Relaxed structures: Fm-3m RbF(100) on Fm-3m BaO(100)

1 cell of RbF(100) on 1 of BaO(100), with [01-1] along [011]; the film is strained by −1.3% and −1.3% in the plane and +0.8% along its normal. The learned potential PET-MAD placed the film on the substrate, for up to three pairs of terminations. DFT then relaxed up to 6 Å on each side of the interface, with the rest of the substrate held and the rest of the film rigid, and the same atoms of each slab alone.

The interface (7 Ba, 7 F, 7 O and 7 Rb atoms), relaxed in r2SCAN+rVV10:
28
Lattice="3.9007 0 0 0 3.9007 0 0 0 50.4" pbc="T T F"
Ba 3.9 3.9 7.041
O 1.946 1.942 7.179
O 3.893 0.004 9.713
Ba 1.953 1.954 9.771
Ba 0 0 12.551
O 1.95 1.95 12.551
O 0 0 15.309
Ba 1.95 1.95 15.309
Ba 0 0 18.068
O 1.95 1.95 18.068
Ba 1.954 1.949 20.834
O 0.005 0.001 20.872
O 1.964 1.95 23.512
Ba 0.006 3.9 23.58
Rb 1.967 1.945 26.432
F 0.018 3.895 26.382
Rb 0.052 3.885 29.245
F 2.002 1.935 29.266
Rb 2.012 1.942 32.062
F 0.061 3.893 32.062
F 2.012 1.942 34.878
Rb 0.061 3.893 34.878
Rb 2.012 1.942 37.694
F 0.061 3.893 37.694
Rb 0.07 0 40.505
F 2.016 1.95 40.539
Rb 2.012 1.944 43.333
F 0.061 3.894 43.274

The strained slab of Fm-3m RbF(100) alone (7 F and 7 Rb atoms), relaxed in r2SCAN+rVV10:
14
Lattice="3.9007 0 0 0 3.9007 0 0 0 30.24" pbc="T T F"
Rb 2.022 1.943 6.665
F 0.071 3.893 6.723
F 2.022 1.944 9.464
Rb 0.072 3.893 9.495
Rb 2.023 1.942 12.305
F 0.072 3.892 12.305
F 2.023 1.942 15.121
Rb 0.072 3.892 15.121
Rb 2.023 1.942 17.937
F 0.072 3.892 17.937
Rb 0.081 3.9 20.748
F 2.027 1.949 20.781
F 0.072 3.893 23.517
Rb 2.023 1.943 23.576
